Relaxed surfaces of Ag2MgTe2 (P-3m1)

Miller indices refer to the conventional cell with roughly a = 4.4 Å, c = 7.1 Å. A slab's termination, or an adsorbate's site, needn't be the most stable one. Unless it was free, the lattice is the bulk crystal's, which may come from another functional.

A (0001) slab (8 Ag, 4 Mg and 8 Te atoms), relaxed in r2SCAN+rVV10:
20
Lattice="4.3822 0 0 0 7.5903 0 0 0 29.3253" pbc="T T F"
Te 2.191 1.65 8.604
Te 0 4.988 8.758
Mg 0 0.048 8.972
Ag 2.191 5.938 10.202
Ag 0 2.653 10.332
Ag 2.191 1.075 11.363
Ag 0 5.085 11.748
Te 0 2.486 13.079
Te 2.191 6.436 13.092
Mg 2.191 3.778 14.545
Mg 0 0.017 14.78
Te 2.191 1.309 16.246
Te 0 4.95 16.233
Ag 2.191 6.3 17.577
Ag 0 2.721 17.962
Ag 2.191 1.142 18.993
Ag 0 5.447 19.124
Mg 2.191 3.748 20.353
Te 2.191 6.397 20.568
Te 0 2.145 20.721
